Relaxed point defects in Sr7PbO8 (Fm-3m)

Each is one defect in a periodic cell, named by the atoms that it adds and removes. Nearby atoms may have rearranged, and its site needn't be the most stable one. Unless it was free, the lattice is the bulk crystal's, which may come from another functional.

Sr in place of one O atom (O31Pb4Sr29, charge -1, atomic moments summing to 0.3 μB), relaxed in r2SCAN:
64
Lattice="0 10.3308 0 -10.3308 0 0 0 0 10.3308" pbc="T T T"
Sr -5.202 0.029 0.023
O -5.171 2.59 0.04
O -2.603 5.167 0.029
Sr -0.029 5.165 0.018
O -5.099 7.798 0.036
Sr -2.425 7.937 0.007
Sr -2.414 2.465 0.05
Sr -7.864 2.639 0.052
O -7.816 5.09 0.054
Pb -4.997 5.089 0.065
Sr -7.517 7.419 0.157
Pb -0.035 0.379 0.961
O -5.152 0.033 2.544
O -10.312 5.246 2.497
Sr -10.282 7.81 2.534
Sr -2.566 0.043 2.583
Sr -5.132 2.612 2.582
Sr -7.72 5.16 2.641
O -5.118 5.194 2.631
Sr -2.549 5.205 2.575
O -7.654 7.708 2.618
Sr -5.088 7.777 2.589
O -2.558 7.766 2.589
Sr -7.734 0.031 2.727
Sr -10.316 2.748 2.745
O -7.684 2.668 2.676
O -2.6 2.678 2.679
O -10.272 10.215 3.099
O -7.832 0.018 5.138
Pb -4.989 0.035 5.104
Pb -0.023 5.13 5.126
O -10.322 7.722 5.116
Sr -2.576 7.761 5.122
O -2.615 0.018 5.172
O -10.314 2.55 5.203
O -5.128 2.641 5.197
Sr -2.562 2.608 5.198
Sr -7.714 2.657 5.156
O -7.622 5.192 5.209
Sr -5.119 5.186 5.186
O -2.572 5.194 5.192
Sr -7.723 7.747 5.163
O -5.122 7.715 5.175
Sr -0.014 10.325 5.312
Sr -7.382 0.198 7.392
Sr -0.146 7.449 7.513
O 0.001 5.107 7.614
O -5.067 0.043 7.717
O -0.084 0.088 7.667
Sr -10.311 2.581 7.733
O -7.66 2.605 7.726
O -2.585 2.611 7.738
O -5.131 5.186 7.697
O -2.579 7.721 7.702
Sr -2.556 0.023 7.812
Sr -5.081 2.643 7.82
Sr -7.72 5.149 7.769
Sr -2.59 5.123 7.802
O -7.737 7.788 7.769
Sr -5.108 7.763 7.797
Sr -9.207 9.328 9.179
O -10.314 2.902 10.05
O -10.253 7.455 9.985
O -2.959 0.022 10.19

Sr in place of one O atom (O31Pb4Sr29, charge -3, atomic moments summing to 0.5 μB), loosely relaxed in r2SCAN:
64
Lattice="0 10.3308 0 -10.3308 0 0 0 0 10.3308" pbc="T T T"
Sr -7.787 2.707 0.002
Pb -5.075 5.132 -0.001
O -2.659 5.127 0.004
Sr -0.061 5.18 0.004
O -0.142 7.516 0.029
O -5.18 7.733 0.013
Sr -2.573 7.752 0.016
O -0.098 2.886 0.058
Sr -7.58 10.253 0.056
O -2.812 10.161 0.161
Sr -10.298 2.476 2.513
Sr -10.314 7.856 2.471
Sr -5.19 2.541 2.554
O -2.598 2.572 2.59
Sr -2.567 5.147 2.596
Sr -7.771 5.154 2.587
O -5.149 5.152 2.63
O -0.01 5.171 2.601
O -7.735 7.681 2.641
O -2.602 7.701 2.62
Sr -5.187 7.764 2.56
O -5.171 10.309 2.605
Sr -2.572 10.307 2.573
O -7.728 2.645 2.669
Sr -7.779 0.018 2.799
O -0.147 10.293 2.815
Pb -10.326 5.21 5.113
O -7.696 5.177 5.148
Sr -0.065 10.32 5.144
O -7.906 0.012 5.175
O -0.016 2.529 5.154
Sr -7.774 2.599 5.167
O -5.146 2.631 5.161
Sr -2.566 2.583 5.161
Sr -5.172 5.163 5.16
O -2.645 5.164 5.164
Sr -7.771 7.738 5.167
O -5.148 7.689 5.172
Sr -2.565 7.732 5.175
O -0.008 7.72 5.154
Pb -5.077 10.323 5.19
O -2.663 10.323 5.201
O -0.104 10.259 7.439
O -7.728 2.675 7.643
Sr -7.789 10.324 7.608
O -5.104 0.008 7.747
Sr -10.302 2.577 7.747
O -2.605 2.602 7.722
Sr -7.774 5.153 7.727
O -5.146 5.163 7.694
Sr -2.566 5.164 7.741
O -7.723 7.658 7.679
Sr -2.527 0 7.813
Sr -5.192 2.562 7.759
O -0.015 5.171 7.793
O -2.598 7.733 7.751
Sr -10.296 7.814 7.85
Sr -5.186 7.769 7.781
Pb -10.329 0.336 10.02
Sr -4.972 0.032 10.302
Sr -2.528 2.518 10.325
O -5.1 2.585 10.314
O -7.901 5.141 10.314
Sr -7.779 7.512 10.307

Pb in place of one O atom (O31Pb5Sr28, charge +2), loosely relaxed in r2SCAN:
64
Lattice="0 10.3308 0 -10.3308 0 0 0 0 10.3308" pbc="T T T"
O -5.055 2.386 0.047
O -7.944 5.277 0.045
Sr -0.032 5.141 0.07
O -2.581 5.267 0.149
O -5.064 7.751 0.149
Sr -2.529 7.8 0.054
O -0.032 7.761 0.062
Pb -0.161 10.172 0.066
Sr -5.19 10.302 0.068
O -2.57 10.298 0.062
O -0.228 2.646 0.215
O -7.685 10.103 0.218
Pb -4.822 5.509 0.333
Pb -8.299 2.032 0.499
Sr -5.09 2.554 2.536
Sr -7.777 5.239 2.533
O -2.664 2.571 2.633
O -5.097 5.235 2.611
O -7.761 7.664 2.633
Sr -0.243 2.531 2.701
O -0.013 5.122 2.674
Sr -2.539 5.177 2.71
O -2.601 7.731 2.659
Sr -0.039 7.722 2.662
Sr -5.155 7.792 2.71
Sr -7.799 10.085 2.703
O -5.208 10.317 2.674
Sr -2.608 10.293 2.662
O -0.062 10.269 2.713
O -5.166 2.639 5.025
O -7.695 5.166 5.023
Sr -7.773 2.559 5.137
Pb -0.089 5.136 5.143
Pb -5.194 10.242 5.142
O -0.016 2.51 5.202
Sr -2.557 2.555 5.203
Sr -5.188 5.144 5.17
O -2.61 5.149 5.223
O -5.181 7.725 5.223
Sr -7.776 7.777 5.203
O -0.018 7.752 5.219
O -7.822 10.316 5.203
O -2.58 10.311 5.219
Sr -2.588 7.74 5.25
Sr -0.021 10.309 5.261
Sr -5.003 2.323 7.416
O -7.662 2.668 7.428
Sr -8.004 5.327 7.416
O -2.565 2.544 7.749
O -5.263 5.066 7.656
Sr -2.625 5.13 7.784
Sr -5.202 7.703 7.784
O -2.62 7.713 7.816
Sr -0.057 7.747 7.782
O -7.788 7.765 7.75
Sr -2.585 10.276 7.784
O -0.039 10.293 7.792
Sr -7.769 0.054 7.855
Sr -10.275 2.561 7.854
O -0.084 5.144 7.907
O -5.187 10.243 7.906
Sr -6.587 3.743 9.287
Sr -2.642 2.56 10.324
Sr -7.771 7.69 10.326

Pb in place of one O atom (O31Pb5Sr28, charge +4), loosely relaxed in r2SCAN:
64
Lattice="0 10.3308 0 -10.3308 0 0 0 0 10.3308" pbc="T T T"
Sr -5.076 0.039 0.04
Sr -7.761 2.642 -0.001
O -5.203 2.605 0.028
Sr -2.681 2.709 0.031
O -7.934 4.938 0.003
Pb -5.024 5.054 0.006
O -2.629 5.208 0.004
Sr -0.039 5.166 0
Sr -2.587 7.756 0.015
O -5.05 7.926 0.045
O -2.661 0.127 0.131
O -0.128 2.602 0.119
Sr -7.36 7.166 0.22
Pb -0.493 0.406 0.412
O -7.775 2.539 2.543
O -0.013 5.228 2.53
O -5.206 0.02 2.606
O -0.132 0.114 2.604
Sr -5.177 2.629 2.635
O -2.595 2.6 2.604
O -5.181 5.183 2.624
Sr -2.591 5.2 2.625
Sr -10.31 7.746 2.568
O -7.722 7.738 2.565
Sr -5.11 7.735 2.636
O -2.546 7.792 2.57
Sr -2.683 0.026 2.714
Sr -0.035 2.709 2.712
Sr -7.763 5.096 2.671
Sr -7.759 10.328 2.651
O -7.939 10.326 4.943
Pb -5.02 0.003 5.054
Sr -7.766 2.664 5.1
Sr -7.748 7.732 5.109
O -0.007 7.787 5.096
O -0.013 2.52 5.232
O -5.182 2.621 5.192
Sr -2.59 2.619 5.205
O -7.698 5.183 5.19
Sr -5.167 5.191 5.191
O -2.61 5.175 5.182
Pb -0.049 5.157 5.159
Sr -2.595 7.717 5.159
O -5.157 7.751 5.192
O -2.633 10.327 5.214
Sr -0.041 10.325 5.172
Sr -7.357 0.219 7.167
Sr -0.095 7.55 7.559
O -7.721 2.562 7.742
Sr -5.109 2.628 7.745
Sr -7.747 5.108 7.739
Sr -2.593 5.157 7.725
O -10 10.152 7.749
Sr -2.587 0.014 7.763
Sr -10.309 2.562 7.752
O -2.545 2.568 7.796
O -0.003 5.089 7.797
O -5.156 5.183 7.753
Sr -5.125 7.778 7.789
O -2.553 7.772 7.773
O -5.048 0.036 7.925
O -7.787 7.899 7.906
Pb -8.758 9.384 9.385
O -10.006 7.748 10.16

Pb in place of one O atom (O31Pb5Sr28, charge -2), loosely relaxed in r2SCAN:
64
Lattice="0 10.3308 0 -10.3308 0 0 0 0 10.3308" pbc="T T T"
O -5.121 2.643 0.01
O -0.199 2.812 0.035
Sr -7.583 2.935 0.025
O -2.683 5.208 0
Sr -7.676 7.513 0.015
O -0.1 7.53 0.027
O -5.109 7.759 0.006
Sr -2.591 7.786 -0.001
Sr -5.13 10.329 0.005
Pb -0.303 10.051 0.321
Sr -10.245 2.516 2.464
Sr -2.592 0.001 2.559
Sr -5.132 2.587 2.594
O -2.567 2.578 2.606
Sr -2.526 5.146 2.604
O -10.324 5.157 2.553
Sr -7.767 5.174 2.627
O -5.106 5.165 2.645
Sr -10.285 7.728 2.597
Sr -5.139 7.739 2.593
O -2.578 7.728 2.609
O -5.104 10.324 2.563
O -7.667 2.698 2.662
O -7.69 7.668 2.658
Sr -7.695 10.323 2.809
O -0.071 10.313 2.807
O -7.97 0.007 5.116
Pb -5.022 0.004 5.134
O -2.674 10.329 5.115
Sr -0.072 0.014 5.169
O -10.308 2.577 5.166
Sr -7.765 2.626 5.155
O -5.098 2.623 5.164
Sr -2.502 2.6 5.183
Pb -10.318 5.105 5.237
O -7.654 5.169 5.159
Sr -5.129 5.156 5.177
O -2.594 5.16 5.172
Sr -7.764 7.704 5.156
O -5.106 7.688 5.164
Sr -2.52 7.725 5.191
O -10.32 7.776 5.175
Sr -7.579 10.311 7.387
O -0.196 10.304 7.516
O -7.653 2.701 7.627
O -7.666 7.663 7.631
Sr -2.591 0.009 7.749
Sr -5.133 2.586 7.745
O -2.571 2.608 7.724
Sr -7.767 5.174 7.704
O -5.097 5.168 7.712
Sr -2.504 5.151 7.733
Sr -5.134 7.74 7.742
O -5.122 10.322 7.67
O -10.31 5.167 7.752
O -2.569 7.725 7.751
Sr -10.239 7.884 7.837
Sr -10.208 2.378 7.953
Pb -8.066 0.101 10.207
O -2.9 0.132 10.162
Sr -2.591 2.565 10.319
O -7.987 5.21 10.318
Pb -5.019 5.192 10.326
Sr -0.079 5.164 10.314

Pb in place of one O atom (O31Pb5Sr28, charge -4), loosely relaxed in r2SCAN:
64
Lattice="0 10.3308 0 -10.3308 0 0 0 0 10.3308" pbc="T T T"
Sr -2.648 2.621 -0.001
O -10.294 2.928 0.009
O -7.969 5.097 0.003
Sr -0.065 5.2 0.004
O -5.138 7.679 0.002
Pb -8.337 10.127 0.019
Sr -10.182 7.924 2.351
Sr -2.519 0.002 2.492
Sr -10.317 2.447 2.527
O -5.12 0.021 2.583
Sr -5.145 2.588 2.603
O -2.629 2.66 2.647
Sr -7.788 5.131 2.624
O -10.32 5.162 2.574
O -5.103 5.163 2.624
Sr -2.505 5.198 2.61
O -2.582 7.737 2.609
Sr -5.126 7.765 2.598
O -7.682 2.635 2.68
O -7.614 7.574 2.706
Sr -7.659 0.036 2.864
O -0.02 10.225 2.914
Pb -10.326 5.24 5.15
O -2.67 0.027 5.167
O -0.009 2.491 5.171
Sr -7.802 2.615 5.168
O -5.139 2.647 5.164
Sr -2.526 2.609 5.162
O -7.645 5.14 5.168
Sr -5.132 5.175 5.158
O -2.601 5.209 5.163
O -10.302 7.654 5.169
Sr -7.776 7.712 5.166
O -5.085 7.701 5.167
Sr -2.48 7.767 5.16
O -7.932 10.298 5.172
Pb -5.003 10.33 5.172
Sr -0.08 10.316 5.172
O -0.034 10.197 7.432
Sr -7.697 0.015 7.485
O -7.619 7.573 7.632
O -5.132 0.019 7.715
O -7.692 2.631 7.658
Sr -5.147 2.588 7.723
O -2.632 2.659 7.678
Sr -7.795 5.127 7.706
O -5.112 5.163 7.697
Sr -2.512 5.19 7.717
O -2.581 7.723 7.717
Sr -5.122 7.766 7.733
Sr -10.322 2.474 7.794
O -10.327 5.156 7.763
Sr -2.524 10.325 7.825
Sr -10.197 7.897 7.965
Sr -5.249 0 10.325
Pb -0.573 0.632 10.322
O -5.142 2.557 10.327
Sr -7.741 2.753 10.327
Pb -5.05 5.121 10.324
O -2.703 5.128 10.329
Sr -7.519 7.369 10.321
O -0.257 7.503 10.327
Sr -2.616 7.728 10.328
O -3.024 10.055 10.314

Pb in place of one O atom (O31Pb5Sr28, charge +3, atomic moments summing to 0.7 μB), loosely relaxed in r2SCAN:
64
Lattice="0 10.3308 0 -10.3308 0 0 0 0 10.3308" pbc="T T T"
O -5.219 2.537 0.012
Sr -7.752 2.686 0.003
Sr -2.747 2.746 0.004
O -2.611 5.221 0.001
Sr -7.455 7.288 0.024
O -0.023 2.769 0.058
Pb -0.699 0.654 0.658
O -5.222 0.008 2.543
O -0.001 5.248 2.514
O -7.709 7.747 2.498
O -7.781 2.558 2.562
Sr -5.187 2.607 2.612
O -2.602 2.605 2.611
Sr -7.741 5.139 2.615
O -5.158 5.178 2.608
Sr -2.58 5.206 2.619
Sr -5.13 7.737 2.589
Sr -10.296 7.771 2.576
O -2.543 7.797 2.567
Sr -7.754 0 2.689
Sr -2.75 10.329 2.749
O -0.028 0.05 2.772
Sr -0.011 2.771 2.774
O -7.895 10.299 5.013
Sr -7.741 2.611 5.144
O -7.658 5.141 5.145
Sr -7.715 7.685 5.116
O -10.309 7.76 5.115
Pb -5.038 10.321 5.132
O -5.157 2.602 5.183
Sr -2.579 2.617 5.212
Sr -5.132 5.157 5.163
O -2.577 5.175 5.179
Pb -0.015 5.18 5.186
O -5.128 7.716 5.152
Sr -2.565 7.721 5.168
O -2.615 10.33 5.225
Sr -0.032 10.316 5.209
O -0.001 2.505 5.252
Sr -7.447 0.018 7.287
Sr -10.296 7.601 7.603
Sr -5.133 2.587 7.744
Sr -7.712 5.109 7.687
O -5.126 5.149 7.725
Sr -2.562 5.161 7.725
O -7.685 7.737 7.743
Sr -5.089 7.722 7.725
O -2.504 7.74 7.747
O -7.712 2.491 7.753
Sr -10.299 2.574 7.774
O -2.545 2.56 7.803
O -10.305 5.113 7.766
O -10.069 10.182 7.787
O -5.064 10.319 7.821
Sr -2.559 10.316 7.785
Pb -9.044 9.675 9.679
O -10.07 7.779 10.185
O -7.885 5.011 10.304
Pb -5.04 5.131 10.326
Sr -0.03 5.201 10.323
O -5.068 7.815 10.322
Sr -2.561 7.779 10.324
Sr -5.15 10.319 10.323
O -2.82 10.319 10.326

Pb in place of one O atom (O31Pb5Sr28, charge +1, atomic moments summing to 0.6 μB), loosely relaxed in r2SCAN:
64
Lattice="0 10.3308 0 -10.3308 0 0 0 0 10.3308" pbc="T T T"
O -5.028 2.382 0.032
O -7.95 5.303 0.032
Sr -0.026 5.168 0.059
O -2.586 5.297 0.127
O -5.034 7.746 0.127
O -0.006 7.722 0.075
Sr -2.508 7.822 0.054
Pb -0.144 10.187 0.095
Sr -5.164 10.306 0.059
O -2.61 10.324 0.075
O -0.331 2.791 0.163
O -7.54 10 0.163
Pb -4.832 5.499 0.285
Pb -8.395 1.934 0.56
Sr -5.108 2.545 2.524
Sr -7.784 5.224 2.524
O -2.678 2.566 2.642
O -5.102 5.228 2.614
O -7.766 7.653 2.642
Sr -0.257 2.531 2.662
O -0.022 5.122 2.67
Sr -2.547 5.171 2.698
O -2.611 7.721 2.661
Sr -0.043 7.712 2.67
Sr -5.161 7.783 2.697
Sr -7.799 10.074 2.663
O -5.208 10.308 2.67
Sr -2.618 10.289 2.67
O -0.121 10.209 2.761
O -5.167 2.635 5.042
O -7.698 5.162 5.042
Sr -7.779 2.55 5.148
O -0.016 2.524 5.182
Sr -2.554 2.552 5.198
Sr -5.189 5.145 5.169
Pb -0.071 5.12 5.152
O -2.619 5.152 5.223
O -5.177 7.714 5.223
Sr -2.579 7.75 5.243
Sr -7.776 7.775 5.198
O -0.012 7.762 5.235
O -7.808 10.313 5.183
Pb -5.212 10.261 5.152
O -2.57 10.317 5.235
Sr -0.014 10.319 5.254
Sr -5.008 2.372 7.448
O -7.666 2.666 7.446
Sr -7.957 5.325 7.448
O -2.566 2.557 7.73
O -5.272 5.057 7.674
O -7.776 7.767 7.73
Sr -2.608 5.14 7.778
Sr -5.194 7.72 7.778
O -2.611 7.722 7.807
Sr -0.04 7.76 7.791
Sr -2.569 10.294 7.791
O -0.023 10.307 7.773
Sr -7.761 0.065 7.907
Sr -10.268 2.568 7.907
O -0.066 5.163 7.87
O -5.167 10.263 7.87
Sr -6.664 3.667 9.385
Sr -2.66 2.578 10.315
Sr -7.752 7.67 10.315

Pb in place of one O atom (O31Pb5Sr28, charge -1, atomic moments summing to 0.5 μB), loosely relaxed in r2SCAN:
64
Lattice="0 10.3308 0 -10.3308 0 0 0 0 10.3308" pbc="T T T"
O -5.125 2.625 0.011
Sr -7.591 2.962 0.034
O -2.673 5.207 0
Sr -7.691 7.526 0.017
O -0.042 7.579 0.004
O -5.117 7.771 0.002
O -0.146 2.795 0.066
Pb -0.362 9.988 0.369
Sr -10.28 2.556 2.508
O -10.329 5.162 2.544
Sr -2.611 0.004 2.576
O -7.687 2.645 2.596
Sr -5.125 2.585 2.588
O -2.566 2.575 2.607
Sr -2.543 5.148 2.611
Sr -7.76 5.175 2.63
O -5.121 5.161 2.646
Sr -10.295 7.696 2.634
O -7.706 7.678 2.65
Sr -5.146 7.739 2.594
O -2.576 7.733 2.602
O -5.117 10.328 2.551
O -0.02 0.002 2.762
Sr -7.699 10.318 2.796
O -7.947 0.016 5.098
Pb -5.019 0.01 5.144
Sr -7.754 2.63 5.147
O -2.66 10.327 5.119
Sr -0.072 0.014 5.163
O -10.309 2.573 5.175
O -5.103 2.611 5.16
Sr -2.513 2.599 5.194
O -7.643 5.176 5.152
Sr -5.126 5.151 5.181
O -2.588 5.153 5.175
Sr -7.758 7.702 5.155
O -5.122 7.684 5.17
Sr -2.54 7.717 5.185
O -10.327 7.788 5.172
Pb -10.329 5.08 5.254
Sr -7.602 10.301 7.367
O -0.126 10.268 7.542
O -7.655 2.724 7.608
Sr -2.571 0.01 7.746
O -2.557 2.598 7.733
Sr -2.516 5.138 7.731
Sr -7.754 5.186 7.7
O -5.102 5.171 7.724
O -7.687 7.733 7.687
Sr -5.126 7.743 7.743
O -5.127 10.318 7.689
Sr -5.141 2.578 7.751
O -10.312 5.157 7.754
O -2.565 7.723 7.754
Sr -10.276 7.824 7.783
Sr -10.192 2.379 7.956
O -2.867 0.136 10.163
Pb -8.111 0.158 10.177
Sr -5.106 0.008 10.325
Sr -2.578 2.57 10.319
O -7.969 5.227 10.305
Pb -5.016 5.193 10.319
Sr -0.081 5.173 10.317
Sr -2.607 7.762 10.327

Pb in place of one O atom (O31Pb5Sr28, charge -3, atomic moments summing to 0.5 μB), loosely relaxed in r2SCAN:
64
Lattice="0 10.3308 0 -10.3308 0 0 0 0 10.3308" pbc="T T T"
O -0.01 2.889 0.004
O -7.986 5.099 0.004
Pb -5.043 5.112 -0.001
Sr -0.073 5.19 0.002
Pb -8.232 10.143 0.022
Sr -10.202 7.933 2.367
Sr -10.299 2.481 2.55
Sr -2.552 10.325 2.498
O -5.124 0.016 2.593
Sr -5.139 2.588 2.597
O -2.604 2.633 2.617
Sr -7.784 5.134 2.623
O -10.322 5.166 2.576
O -5.102 5.159 2.628
Sr -2.508 5.189 2.604
O -2.583 7.73 2.61
Sr -5.134 7.755 2.591
O -7.682 2.639 2.682
O -7.636 7.588 2.697
Sr -7.651 0.03 2.878
O -0.109 10.29 2.873
O -2.693 0.012 5.169
O -0.007 2.501 5.17
Sr -7.796 2.614 5.168
Sr -2.527 2.599 5.16
O -5.127 2.651 5.164
O -7.657 5.142 5.167
Sr -5.143 5.179 5.164
O -2.607 5.191 5.161
Pb -0.001 5.245 5.154
O -10.304 7.682 5.169
Sr -7.767 7.706 5.166
O -5.089 7.706 5.165
Sr -2.49 7.76 5.161
O -7.966 10.289 5.171
Pb -5.016 10.325 5.171
Sr -0.082 10.289 5.163
Sr -7.679 0.021 7.468
O -0.107 10.277 7.46
O -7.641 7.591 7.64
O -5.129 0.012 7.716
O -7.691 2.638 7.656
Sr -5.143 2.585 7.729
O -2.608 2.638 7.705
Sr -7.787 5.136 7.705
O -5.108 5.158 7.698
Sr -2.51 5.19 7.718
O -2.584 7.729 7.717
Sr -5.133 7.751 7.734
Sr -10.307 2.495 7.78
O -10.324 5.162 7.759
Sr -2.553 10.328 7.824
Sr -10.217 7.912 7.957
Sr -5.197 0.003 10.328
Pb -0.463 0.534 10.313
O -5.13 2.565 10.327
Sr -2.628 2.595 10.326
Sr -7.738 2.778 10.328
O -2.705 5.111 10.328
Sr -7.526 7.356 10.321
O -0.246 7.511 10.329
O -5.133 7.679 10.328
Sr -2.614 7.726 10.329
O -2.98 10.072 10.321

Pb in place of one Sr atom (O32Pb5Sr27, charge +2), loosely relaxed in r2SCAN:
64
Lattice="0 10.3308 0 -10.3308 0 0 0 0 10.3308" pbc="T T T"
Sr -7.757 2.571 0.006
O -5.162 2.592 0.004
Sr -2.568 2.574 0
Sr -10.329 5.157 0.001
O -7.741 5.166 0.002
O -2.588 5.166 0.005
O -5.163 7.743 0.004
Sr -7.759 7.765 0.001
Sr -2.567 7.763 0.006
Pb -10.326 10.325 0.004
Sr -5.161 10.328 0
Pb -5.156 5.152 0.094
O -10.329 0.003 2.647
Sr -10.325 2.571 2.566
O -7.733 2.59 2.599
Sr -5.163 2.558 2.588
O -2.591 2.592 2.597
O -10.326 5.166 2.594
Sr -7.762 5.162 2.568
Sr -2.557 5.163 2.58
O -7.737 7.735 2.594
O -2.593 7.732 2.6
Sr -5.165 7.768 2.562
Sr 0 7.765 2.566
Sr -7.758 10.329 2.567
O -5.162 10.326 2.586
Sr -2.568 10.326 2.566
O -5.17 5.175 2.78
O -5.167 2.919 5.149
O -7.51 5.179 5.15
O -10.324 2.598 5.162
Sr -7.74 2.561 5.167
Sr -2.58 2.576 5.166
Pb -10.268 5.154 5.175
Pb -5.166 5.166 5.165
O -2.895 5.176 5.152
O -5.169 7.549 5.156
O -10.325 7.741 5.164
Sr -2.554 7.747 5.168
Sr -7.763 7.762 5.166
Pb -5.155 10.235 5.175
Sr -10.329 10.33 5.171
O -7.743 10.327 5.165
O -2.594 10.323 5.164
O -5.167 5.181 7.413
O -10.329 0.004 7.695
O -7.731 2.593 7.739
O -2.597 2.593 7.734
O -10.323 5.167 7.732
O -7.733 7.732 7.739
O -2.591 7.731 7.74
O -5.161 10.327 7.729
Sr -5.163 2.582 7.751
Sr 0 2.575 7.756
Sr -7.739 5.163 7.767
Sr -2.58 5.162 7.754
Sr -5.163 7.742 7.773
Sr -10.327 7.763 7.759
Sr -7.758 10.326 7.758
Sr -2.568 10.328 7.758
O -7.685 0.003 10.326
O -2.639 0.004 10.326
O -10.328 2.635 10.325
O -10.328 7.68 10.327

Pb in place of one Sr atom (O32Pb5Sr27, charge +1, atomic moments summing to 0.9 μB), relaxed in r2SCAN:
64
Lattice="0 10.3308 0 -10.3308 0 0 0 0 10.3308" pbc="T T T"
O -5.153 2.54 0.003
O -10.319 2.625 0.011
Sr -7.74 2.57 0.012
Sr -2.565 2.568 0.006
Sr -10.318 5.16 0.009
O -7.773 5.156 0.017
Pb -5.155 5.151 0.037
O -2.534 5.154 0.005
O -10.316 7.698 0.012
Sr -7.735 7.742 0.014
Sr -2.566 7.74 0.009
O -5.152 7.778 0.014
Pb -10.322 10.319 0.005
O -7.699 10.321 0.012
Sr -5.163 10.321 0.009
O -2.626 10.32 0.011
O -5.156 5.149 2.31
Sr -10.315 2.571 2.589
O -7.723 2.574 2.604
Sr -5.154 2.566 2.567
O -2.576 2.58 2.603
O -10.31 5.157 2.563
Sr -7.745 5.151 2.579
Sr -2.568 5.155 2.567
Sr -10.315 7.744 2.591
O -7.723 7.723 2.606
Sr -5.154 7.747 2.58
O -2.577 7.725 2.604
O -10.316 10.322 2.627
Sr -7.736 10.315 2.591
O -5.152 10.315 2.559
Sr -2.566 10.318 2.592
O -5.174 2.884 5.144
O -10.322 2.546 5.176
Sr -7.757 2.568 5.171
Sr -2.569 2.569 5.168
Pb -5.114 5.122 5.205
Pb -10.292 5.155 5.172
O -8.021 5.16 5.171
O -2.878 5.176 5.152
Sr -7.743 7.749 5.177
O -10.309 7.77 5.177
Sr -2.562 7.76 5.172
O -5.155 8.02 5.181
Sr -10.321 10.319 5.163
O -7.77 10.314 5.176
Pb -5.156 10.291 5.178
O -2.545 10.324 5.179
O -5.173 5.184 7.437
O -7.723 2.58 7.747
O -2.587 2.59 7.739
O -2.579 7.726 7.747
O -10.317 10.323 7.7
Sr -10.321 2.57 7.765
Sr -5.158 2.573 7.76
O -10.322 5.157 7.779
Sr -7.757 5.156 7.764
Sr -2.571 5.161 7.761
Sr -10.318 7.744 7.764
O -7.726 7.724 7.754
Sr -5.157 7.76 7.767
Sr -7.738 10.316 7.764
O -5.15 10.326 7.777
Sr -2.562 10.323 7.766
